Relaxed structures: F-43m ZnTe(110) on Ia-3 Y2O3(110)

6 cells of ZnTe(110) on 2 of Y2O3(110), with [1-1-1] along [001]; the film is strained by +0.4% and +0.4% in the plane and −0.2% along its normal. The learned potential PET-MAD placed the film on the substrate, for up to three pairs of terminations. DFT then relaxed up to 6 Å on each side of the interface, with the rest of the substrate held and the rest of the film rigid, and the same atoms of each slab alone.

The interface (120 O, 54 Te, 80 Y and 54 Zn atoms), relaxed in r2SCAN+rVV10:
308
Lattice="6.1113 8.6428 0 -12.2227 8.6428 0 0 0 50.4" pbc="T T F"
O -3.744 8.007 6.742
O 5.423 8.007 6.742
O -7.068 9.467 6.729
O 2.099 9.467 6.729
O -5.24 5.138 6.816
Y 1.737 5.123 6.776
O -8.296 13.781 6.816
Y -1.319 13.765 6.776
O -0.431 5.522 6.938
O -3.487 14.165 6.938
Y -1.753 7.263 6.99
Y -7.842 11.571 6.976
Y 1.325 11.571 6.976
Y -4.809 15.906 6.99
O 2.05 3.072 7.062
O -2.675 3.271 7.124
Y -4.915 9.826 7.149
Y 4.252 9.826 7.149
O -1.006 11.714 7.062
O -5.731 11.913 7.124
Y -4.772 6.605 8.354
Y 4.395 6.605 8.354
O -9.924 8.548 8.354
O -0.757 8.548 8.354
O -7.128 6.404 8.485
O 2.039 6.404 8.485
O -0.489 2.272 8.639
Y -1.496 4.283 8.605
O -3.545 10.914 8.639
Y -4.552 12.926 8.605
Y -7.665 8.625 8.672
Y 1.502 8.625 8.672
O -2.563 6.33 8.761
O -5.618 14.972 8.761
O -5.429 8.737 9.008
O 3.738 8.737 9.008
Y -10.536 10.656 8.957
Y -1.369 10.656 8.957
O -8.204 10.816 9
O 0.963 10.816 9
O -2.573 3.25 10.418
O -5.1 5.609 10.398
Y -1.328 7.403 10.371
O -5.628 11.893 10.418
O -8.156 14.252 10.398
Y -4.384 16.046 10.371
O -0.473 5.261 10.502
O -3.529 13.904 10.502
Y -1.347 1.367 10.582
Y -7.439 5.679 10.601
Y 1.728 5.679 10.601
Y -4.403 10.01 10.582
O 2.052 3.471 10.668
O -8.332 7.836 10.743
O 0.835 7.836 10.743
O -1.004 12.114 10.668
Y -4.769 3.394 10.822
O -11.372 9.431 10.757
O -2.205 9.431 10.757
Y -7.825 12.037 10.822
O -5.25 8.638 12.131
O 3.917 8.638 12.131
Y -1.726 4.462 12.207
O -2.329 6.713 12.213
Y -4.782 13.105 12.207
O -5.385 15.356 12.213
O -8.44 10.482 12.369
O 0.727 10.482 12.369
Y 1.528 2.161 12.451
O -0.727 2.482 12.532
Y -4.583 6.482 12.451
Y 4.583 6.482 12.451
Y -1.528 10.803 12.451
O -3.782 11.125 12.532
O -6.838 6.251 12.688
O 2.329 6.251 12.688
Y -7.441 8.502 12.694
Y 1.726 8.502 12.694
O -3.917 4.326 12.77
O -6.973 12.969 12.77
Y -1.329 0.94 14.078
Y -4.385 9.583 14.078
O 2.194 3.515 14.158
O -0.862 5.123 14.166
O -11.228 9.496 14.239
O -2.061 9.496 14.239
O -0.862 12.158 14.158
O -3.917 13.766 14.166
Y -1.726 7.282 14.322
Y -7.838 11.603 14.322
Y 1.329 11.603 14.322
Y -4.782 15.924 14.322
O -8.694 7.704 14.404
O 0.473 7.704 14.404
O -4.05 7.377 14.477
O 5.117 7.377 14.477
O -6.584 9.722 14.486
O 2.583 9.722 14.486
Y -7.838 5.542 14.565
Y 1.329 5.542 14.565
Y 1.329 2.301 15.95
O -3.782 4.231 15.874
Y -1.726 10.944 15.95
O -6.838 12.874 15.874
O -0.994 2.119 15.955
O -4.05 10.761 15.955
O -6.584 6.624 16.112
O 2.583 6.624 16.112
Y -1.528 4.321 16.193
Y -7.639 8.643 16.193
Y 1.528 8.643 16.193
Y -4.583 12.964 16.193
O -8.694 10.661 16.274
O 0.473 10.661 16.274
Y -4.385 6.342 16.436
O -2.061 6.524 16.431
Y -7.441 14.984 16.436
O -5.117 15.167 16.431
O 0.727 4.412 16.512
O -2.329 13.055 16.512
Y -4.385 3.101 17.821
Y -7.441 11.743 17.821
O -8.694 7.563 17.9
O 0.473 7.563 17.9
O -11.228 9.908 17.909
O -2.061 9.908 17.909
O -6.584 9.582 17.982
O 2.583 9.582 17.982
Y -1.329 1.361 18.064
Y -7.441 5.683 18.064
Y 1.726 5.683 18.064
O -4.05 7.79 18.147
O 5.117 7.79 18.147
Y -4.385 10.004 18.064
O -2.194 3.52 18.22
O -5.25 5.128 18.228
O -5.25 12.163 18.22
O -8.306 13.77 18.228
Y -10.893 7.703 18.307
Y -1.726 7.703 18.307
O 0.835 4.323 19.597
O -2.184 12.964 19.648
Y -7.843 8.782 19.68
Y 1.329 8.799 19.708
O -8.453 11.021 19.666
O 0.744 11.083 19.755
O -5.36 14.807 19.847
Y 1.521 2.169 19.911
O -2.335 6.152 19.864
Y -4.583 6.455 19.925
Y -1.511 10.793 19.948
Y -7.623 15.134 19.949
O -6.837 6.799 20.006
O 2.349 6.83 20.007
Y -4.359 12.841 20.128
O -0.731 1.913 20.172
Y -1.329 4.164 20.174
O -10.04 8.632 20.22
O -0.867 8.65 20.228
O -3.773 10.583 20.162
Y -7.404 5.31 21.618
Y 1.756 5.287 21.562
O -6.969 9.453 21.616
O -5.133 5.163 21.72
O -3.981 7.846 21.654
O 5.333 7.764 21.737
O 2.15 9.511 21.679
O -8.142 13.845 21.717
Y -7.833 11.632 21.786
Y -4.735 15.985 21.802
O 2.092 3.086 21.894
Y -1.743 7.256 21.866
Y 1.326 11.608 21.897
O -5.601 12.046 21.859
O -2.567 3.365 21.967
O -0.456 5.391 21.97
Y -4.825 9.859 21.992
O -3.558 14.052 22.026
O -0.986 11.671 22.056
Y -1.639 1.227 22.179
O -9.903 8.711 23.139
O -0.715 8.664 23.204
O 2.097 6.479 23.335
O -7.027 6.62 23.29
Y -4.797 6.734 23.378
O -0.329 2.446 23.532
O -2.741 6.088 23.487
Y 4.331 6.656 23.472
O -3.558 10.875 23.549
Y -4.57 12.938 23.529
Y -1.49 4.34 23.572
Y 1.564 8.553 23.58
Y -7.675 8.71 23.638
O 3.747 8.671 23.781
Y -10.393 10.683 23.763
O -8.182 10.872 23.77
Y -1.342 10.546 23.863
O -5.456 8.873 24.032
O 0.853 10.765 24.226
O -5.806 14.623 24.233
Zn -4.349 9.978 25.192
Zn -5.035 14.856 26.023
Zn 1.321 10.653 26.127
Te 2.626 4.11 26.248
Te -2.856 8.149 26.225
Te -3.194 4.046 26.344
Te -3.373 12.609 26.308
Te -9.529 8.343 26.361
Te 2.558 8.308 26.605
Zn -4.402 6.236 26.999
Zn 1.342 6.145 27.117
Zn -10.654 10.54 27.093
Te -6.367 10.486 28.219
Te -0.314 10.616 28.347
Te -6.461 14.786 28.334
Zn -7.919 12.565 28.409
Te -6.505 6.244 28.473
Zn -7.991 8.491 28.526
Zn -1.931 12.683 28.497
Te -0.443 1.837 28.643
Zn -1.941 3.994 28.639
Zn 4.236 8.25 28.595
Zn -1.889 8.532 28.604
Te -0.543 6.204 28.783
Zn -5.091 10.559 30.517
Te 2.744 4.007 30.595
Zn -4.973 6.239 30.644
Zn 1.104 10.502 30.593
Te -3.452 12.672 30.64
Zn -4.991 14.817 30.573
Zn 1.211 1.863 30.718
Te -3.512 4.029 30.709
Zn 1.223 6.148 30.727
Te -9.544 8.325 30.652
Te -3.483 8.428 30.671
Te 2.661 8.352 30.695
Te -0.384 1.874 32.79
Zn -1.904 4.036 32.791
Te -6.496 6.196 32.79
Te -0.384 6.196 32.79
Zn -8.015 8.358 32.791
Zn -1.904 8.358 32.791
Zn 4.207 8.358 32.791
Te -6.496 10.517 32.79
Te -0.384 10.517 32.79
Zn -8.015 12.679 32.791
Zn -1.904 12.679 32.791
Te -6.496 14.838 32.79
Zn 1.152 1.876 34.939
Te -3.44 4.035 34.938
Te 2.671 4.035 34.938
Zn -4.96 6.197 34.939
Zn 1.152 6.197 34.939
Te -9.551 8.356 34.938
Te -3.44 8.356 34.938
Te 2.671 8.356 34.938
Zn -4.96 10.518 34.939
Zn 1.152 10.518 34.939
Te -3.44 12.678 34.938
Zn -4.96 14.84 34.939
Te -0.384 1.874 37.086
Zn -1.904 4.036 37.086
Te -6.496 6.196 37.086
Te -0.384 6.196 37.086
Zn -8.015 8.358 37.086
Zn -1.904 8.358 37.086
Zn 4.207 8.358 37.086
Te -6.496 10.517 37.086
Te -0.384 10.517 37.086
Zn -8.015 12.679 37.086
Zn -1.904 12.679 37.086
Te -6.496 14.838 37.086
Zn 1.16 1.869 39.204
Te -3.424 4.029 39.245
Te 2.687 4.029 39.245
Zn -4.951 6.191 39.204
Zn 1.16 6.191 39.204
Te -9.536 8.35 39.245
Te -3.424 8.35 39.245
Te 2.687 8.35 39.245
Zn -4.951 10.512 39.204
Zn 1.16 10.512 39.204
Te -3.424 12.672 39.245
Zn -4.951 14.834 39.204
Te -0.392 1.862 41.347
Te -6.503 6.184 41.347
Te -0.392 6.184 41.347
Te -6.503 10.505 41.347
Te -0.392 10.505 41.347
Te -6.503 14.826 41.347
Zn -1.922 4.024 41.447
Zn -8.033 8.345 41.447
Zn -1.922 8.345 41.447
Zn 4.19 8.345 41.447
Zn -8.033 12.666 41.447
Zn -1.922 12.666 41.447
Zn -4.497 6.184 42.975
Zn 1.615 6.184 42.975
Zn -10.608 10.505 42.975
Zn -4.497 10.505 42.975
Zn 1.615 10.505 42.975
Zn -4.497 14.826 42.975
Te -3.28 4.022 43.697
Te 2.831 4.022 43.697
Te -9.392 8.344 43.697
Te -3.28 8.344 43.697
Te 2.831 8.344 43.697
Te -3.28 12.665 43.697

The strained slab of F-43m ZnTe(110) alone (54 Te and 54 Zn atoms), relaxed in r2SCAN+rVV10:
108
Lattice="6.1113 8.6428 0 -12.2227 8.6428 0 0 0 30.72" pbc="T T F"
Te -3.275 4.041 6.604
Te 2.836 4.04 6.604
Te -9.386 8.362 6.604
Te -3.275 8.363 6.602
Te 2.836 8.361 6.605
Te -3.275 12.683 6.604
Zn -4.485 6.202 7.329
Zn 1.626 6.201 7.329
Zn -10.597 10.523 7.329
Zn -4.486 10.524 7.329
Zn 1.626 10.523 7.329
Zn -4.486 14.844 7.329
Zn -1.913 4.042 8.854
Zn -8.024 8.364 8.854
Zn -1.913 8.363 8.852
Zn 4.199 8.363 8.853
Zn -8.024 12.684 8.853
Zn -1.912 12.685 8.853
Te -0.385 1.88 8.954
Te -6.495 6.202 8.954
Te -0.385 6.201 8.954
Te -6.496 10.523 8.954
Te -0.384 10.523 8.954
Te -6.495 14.843 8.954
Zn 1.171 1.872 11.092
Te -3.415 4.032 11.054
Te 2.696 4.032 11.054
Zn -4.94 6.193 11.093
Zn 1.171 6.193 11.092
Te -9.527 8.354 11.055
Te -3.414 8.353 11.054
Te 2.697 8.353 11.053
Zn -4.941 10.514 11.092
Zn 1.171 10.514 11.092
Te -3.415 12.674 11.054
Zn -4.94 14.836 11.092
Te -0.377 1.863 13.211
Zn -1.897 4.025 13.212
Te -6.488 6.184 13.211
Te -0.377 6.184 13.211
Zn -8.008 8.347 13.212
Zn -1.897 8.347 13.212
Zn 4.215 8.347 13.212
Te -6.488 10.506 13.211
Te -0.377 10.506 13.211
Zn -8.008 12.668 13.212
Zn -1.897 12.668 13.212
Te -6.488 14.827 13.211
Zn 1.159 1.865 15.36
Te -3.433 4.024 15.359
Te 2.679 4.024 15.359
Zn -4.952 6.186 15.36
Zn 1.159 6.186 15.36
Te -9.544 8.345 15.359
Te -3.433 8.345 15.359
Te 2.679 8.345 15.359
Zn -4.952 10.507 15.36
Zn 1.159 10.507 15.36
Te -3.433 12.667 15.359
Zn -4.952 14.829 15.36
Te -0.377 1.863 17.507
Zn -1.897 4.025 17.508
Te -6.488 6.184 17.507
Te -0.377 6.184 17.507
Zn -8.008 8.347 17.508
Zn -1.897 8.347 17.508
Zn 4.215 8.347 17.508
Te -6.488 10.506 17.507
Te -0.377 10.506 17.507
Zn -8.008 12.668 17.508
Zn -1.897 12.668 17.508
Te -6.488 14.827 17.507
Zn 1.168 1.858 19.626
Zn -4.944 6.18 19.626
Zn 1.168 6.179 19.626
Zn -4.944 10.501 19.626
Zn 1.168 10.501 19.626
Zn -4.944 14.822 19.626
Te -3.417 4.018 19.666
Te 2.694 4.018 19.666
Te -9.528 8.339 19.666
Te -3.417 8.339 19.666
Te 2.694 8.339 19.666
Te -3.417 12.66 19.666
Te -0.384 1.851 21.768
Te -6.496 6.172 21.768
Te -0.384 6.172 21.768
Te -6.496 10.494 21.768
Te -0.384 10.494 21.768
Te -6.496 14.815 21.768
Zn -1.914 4.012 21.868
Zn -8.026 8.334 21.868
Zn -1.914 8.334 21.868
Zn 4.197 8.334 21.868
Zn -8.026 12.655 21.868
Zn -1.914 12.655 21.868
Zn -4.489 6.172 23.396
Zn 1.622 6.172 23.396
Zn -10.601 10.494 23.396
Zn -4.489 10.494 23.396
Zn 1.622 10.494 23.396
Zn -4.489 14.815 23.396
Te -3.273 4.011 24.118
Te -9.384 8.332 24.118
Te -3.273 8.332 24.118
Te 2.838 8.332 24.118
Te -9.384 12.654 24.118
Te -3.273 12.654 24.118

The interface (120 O, 54 Te, 80 Y and 54 Zn atoms), relaxed in r2SCAN+rVV10:
308
Lattice="6.1113 8.6428 0 -12.2227 8.6428 0 0 0 50.4" pbc="T T F"
O 0.858 4.26 6.63
O -2.197 12.902 6.63
O -8.394 10.981 6.693
O 0.773 10.981 6.693
O -2.515 5.924 6.848
Y -7.908 8.86 6.819
Y 1.259 8.86 6.819
O -5.571 14.566 6.848
O -6.718 6.985 6.891
O 2.449 6.985 6.891
Y 1.542 2.227 6.998
Y -4.557 6.529 7.025
Y 4.61 6.529 7.025
Y -1.514 10.87 6.998
O -0.659 1.963 7.2
Y -1.24 4.171 7.172
O -9.955 8.663 7.237
O -0.788 8.663 7.237
O -3.715 10.606 7.2
Y -4.295 12.814 7.172
Y -7.443 5.346 8.339
Y 1.724 5.346 8.339
O -5.128 5.229 8.616
Y -1.715 7.266 8.649
O -3.915 7.834 8.574
O 5.252 7.834 8.574
O -6.97 9.462 8.638
O 2.197 9.462 8.638
O -8.183 13.872 8.616
Y -4.771 15.909 8.649
Y -7.813 11.641 8.729
Y 1.353 11.641 8.729
O 2.087 3.109 8.915
O -2.564 3.384 8.871
O -0.466 5.402 8.872
O -0.969 11.751 8.915
O -5.62 12.027 8.871
O -3.521 14.044 8.872
Y -1.69 1.26 8.976
Y -4.746 9.903 8.976
O -9.899 8.544 10.286
O -0.732 8.544 10.286
O -7.11 6.441 10.361
O 2.057 6.441 10.361
Y -4.788 6.633 10.406
Y 4.379 6.633 10.406
O -0.462 2.312 10.552
Y -1.515 4.332 10.624
Y -7.643 8.645 10.639
Y 1.524 8.645 10.639
O -3.517 10.955 10.552
Y -4.57 12.975 10.624
O -2.58 6.342 10.687
O -5.636 14.985 10.687
O -5.371 8.72 10.948
O 3.796 8.72 10.948
Y -10.487 10.668 10.856
Y -1.32 10.668 10.856
O -8.169 10.855 10.857
O 0.998 10.855 10.857
Y -10.496 7.422 12.246
Y -1.329 7.422 12.246
O -2.583 3.242 12.325
O -5.117 5.587 12.333
O -5.638 11.884 12.325
O -8.173 14.229 12.333
O -0.473 5.26 12.406
O -3.529 13.903 12.406
Y -1.329 1.361 12.489
Y -7.441 5.683 12.489
Y 1.726 5.683 12.489
Y -4.385 10.004 12.489
O 2.061 3.468 12.571
O -8.306 7.841 12.644
O 0.861 7.841 12.644
O -0.994 12.111 12.571
Y -4.782 3.381 12.732
O -11.361 9.449 12.653
O -2.194 9.449 12.653
Y -7.838 12.024 12.732
O -5.25 8.638 14.041
O 3.917 8.638 14.041
Y -1.726 4.462 14.117
O -2.329 6.713 14.122
Y -4.782 13.105 14.117
O -5.385 15.356 14.122
O -8.44 10.482 14.279
O 0.727 10.482 14.279
Y 1.528 2.161 14.36
O -0.727 2.482 14.441
Y -4.583 6.482 14.36
Y 4.583 6.482 14.36
Y -1.528 10.803 14.36
O -3.782 11.125 14.441
O -6.838 6.251 14.598
O 2.329 6.251 14.598
Y -7.441 8.502 14.603
Y 1.726 8.502 14.603
O -3.917 4.326 14.679
O -6.973 12.969 14.679
Y -1.329 0.94 15.988
Y -4.385 9.583 15.988
O 2.194 3.515 16.067
O -0.862 5.123 16.076
O -11.228 9.496 16.149
O -2.061 9.496 16.149
O -0.862 12.158 16.067
O -3.917 13.766 16.076
Y -1.726 7.282 16.231
Y -7.838 11.603 16.231
Y 1.329 11.603 16.231
Y -4.782 15.924 16.231
O -8.694 7.704 16.314
O 0.473 7.704 16.314
O -4.05 7.377 16.387
O 5.117 7.377 16.387
O -6.584 9.722 16.395
O 2.583 9.722 16.395
Y -7.838 5.542 16.474
Y 1.329 5.542 16.474
O -3.782 4.231 17.783
O -6.838 12.874 17.783
O -0.994 2.119 17.865
Y 1.329 2.301 17.859
O -4.05 10.761 17.865
Y -1.726 10.944 17.859
O -6.584 6.624 18.021
O 2.583 6.624 18.021
Y -1.528 4.321 18.102
Y -7.639 8.643 18.102
Y 1.528 8.643 18.102
Y -4.583 12.964 18.102
O -8.694 10.661 18.184
O 0.473 10.661 18.184
Y -4.385 6.342 18.346
O -2.061 6.524 18.34
Y -7.441 14.984 18.346
O -5.117 15.167 18.34
O 0.727 4.412 18.422
O -2.329 13.055 18.422
Y 1.693 11.745 19.724
Y -7.426 11.767 19.74
O -8.7 7.548 19.803
O 0.447 7.563 19.794
O -11.235 9.895 19.794
Y -1.341 1.336 19.941
O -6.569 9.575 19.884
O 2.568 9.587 19.875
O -2.038 9.903 19.858
Y -7.427 5.671 19.975
Y 1.734 5.689 19.965
O -4.017 7.778 20.047
O 5.117 7.803 20.015
Y -4.39 10.01 19.969
O -2.216 3.528 20.128
O -5.245 5.13 20.11
O -5.224 12.189 20.147
O -8.317 13.791 20.111
Y -10.902 7.713 20.175
Y -1.738 7.697 20.219
O 0.802 4.37 21.589
Y -7.835 8.771 21.6
Y 1.333 8.765 21.593
O -8.452 11.004 21.551
O 0.653 11.02 21.588
O -2.099 12.911 21.587
O -5.411 14.846 21.763
O -2.223 6.165 21.87
Y -4.602 6.465 21.908
Y 4.543 6.555 21.9
O -6.826 6.802 21.902
O 2.295 6.801 21.889
Y -10.686 10.811 21.85
Y -1.563 10.771 21.901
O -0.736 1.916 22.039
Y -1.387 4.116 22.038
O -3.794 10.59 22.067
O -10.037 8.661 22.181
Y -4.395 12.852 22.196
O -0.861 8.633 22.287
O 2.363 9.507 23.327
O -8.229 13.68 23.282
O -5.201 5.007 23.396
Y -7.411 5.25 23.417
Y 1.821 5.183 23.399
O -3.831 7.938 23.36
O -6.955 9.475 23.481
Y -4.806 15.924 23.55
O -2.588 3.366 23.647
O 5.326 7.938 23.562
Y -7.863 11.603 23.634
Y 1.387 11.58 23.593
Y -1.777 7.309 23.672
O -5.627 11.907 23.715
O -3.401 14.309 23.669
O 2.086 3.017 23.755
Y -4.904 9.823 23.767
Y 4.344 9.872 23.825
O -1.08 11.639 24.091
O -0.085 5.97 24.447
Zn -1.277 11.125 25.915
Zn 0.317 5.356 26.206
Te -7.075 7.373 26.273
Te -0.821 2.964 26.442
Te -2.913 8.993 26.402
Te 3.054 4.598 26.476
Te 1.171 10.232 26.491
Te -5.075 14.591 26.475
Zn -3.262 3.477 26.991
Zn -9.491 7.775 27.125
Zn -5.438 9.199 27.083
Zn -7.518 15.079 27.067
Te -1.913 12.449 28.364
Zn -6.612 6.002 28.509
Te 0.031 6.731 28.501
Te -4.009 5.403 28.568
Zn -2.442 7.566 28.628
Te -6.099 11.128 28.639
Zn -8.684 11.882 28.621
Zn -4.405 13.193 28.609
Zn -0.425 1.753 28.68
Te 4.09 8.29 28.728
Zn 1.514 8.891 28.702
Te -10.113 9.671 28.725
Zn -3.529 3.924 30.731
Zn 0.539 5.357 30.716
Te -7.054 7.445 30.716
Zn -1.493 11.154 30.664
Te -5.018 14.655 30.744
Te -0.981 3.204 30.79
Te 3.089 4.636 30.795
Zn 4.661 6.754 30.786
Zn -9.589 8.16 30.82
Te -3.009 8.972 30.767
Zn -5.57 9.634 30.775
Te 1.042 10.406 30.785
Zn -0.457 1.726 32.902
Te -4.023 5.335 32.901
Zn -6.568 6.047 32.902
Te 0.051 6.775 32.901
Zn -2.494 7.487 32.902
Te 4.125 8.216 32.901
Zn 1.58 8.928 32.902
Te -10.135 9.656 32.901
Te -6.061 11.097 32.901
Zn -8.606 11.809 32.902
Te -1.986 12.537 32.901
Zn -4.531 13.249 32.902
Te -0.968 3.174 35.048
Zn -3.513 3.886 35.049
Te 3.106 4.615 35.048
Zn 0.561 5.327 35.049
Zn 4.636 6.767 35.049
Te -7.079 7.495 35.048
Zn -9.624 8.208 35.049
Te -3.005 8.936 35.048
Zn -5.55 9.648 35.049
Te 1.069 10.376 35.048
Zn -1.476 11.088 35.049
Te -5.042 14.698 35.048
Zn -0.457 1.726 37.197
Te -4.023 5.335 37.196
Zn -6.568 6.047 37.197
Te 0.051 6.775 37.196
Zn -2.494 7.487 37.197
Te 4.125 8.216 37.196
Zn 1.58 8.928 37.197
Te -10.135 9.656 37.196
Te -6.061 11.097 37.196
Zn -8.606 11.809 37.197
Te -1.986 12.537 37.196
Zn -4.531 13.249 37.197
Zn -3.504 3.88 39.315
Zn 0.57 5.321 39.315
Zn 4.644 6.761 39.315
Zn -9.615 8.202 39.315
Zn -5.541 9.642 39.315
Zn -1.467 11.082 39.315
Te -0.957 3.162 39.355
Te 3.117 4.602 39.355
Te -7.068 7.483 39.355
Te -2.994 8.923 39.355
Te 1.08 10.364 39.355
Te -5.031 14.685 39.355
Te -4.015 5.346 41.457
Te 0.06 6.786 41.457
Te 4.134 8.227 41.457
Te -10.126 9.667 41.457
Te -6.052 11.108 41.457
Te -1.977 12.548 41.457
Zn -0.451 1.746 41.557
Zn -6.562 6.068 41.557
Zn -2.488 7.508 41.557
Zn 1.586 8.949 41.557
Zn -8.599 11.83 41.557
Zn -4.525 13.27 41.557
Zn -3.346 3.454 43.085
Zn 0.729 4.895 43.085
Zn -9.457 7.776 43.085
Zn -5.383 9.216 43.085
Zn -1.309 10.656 43.085
Zn -7.42 14.978 43.085
Te -0.903 3.028 43.807
Te -7.014 7.349 43.807
Te -2.94 8.79 43.807
Te 1.135 10.23 43.807
Te -9.051 13.111 43.807
Te -4.977 14.552 43.807
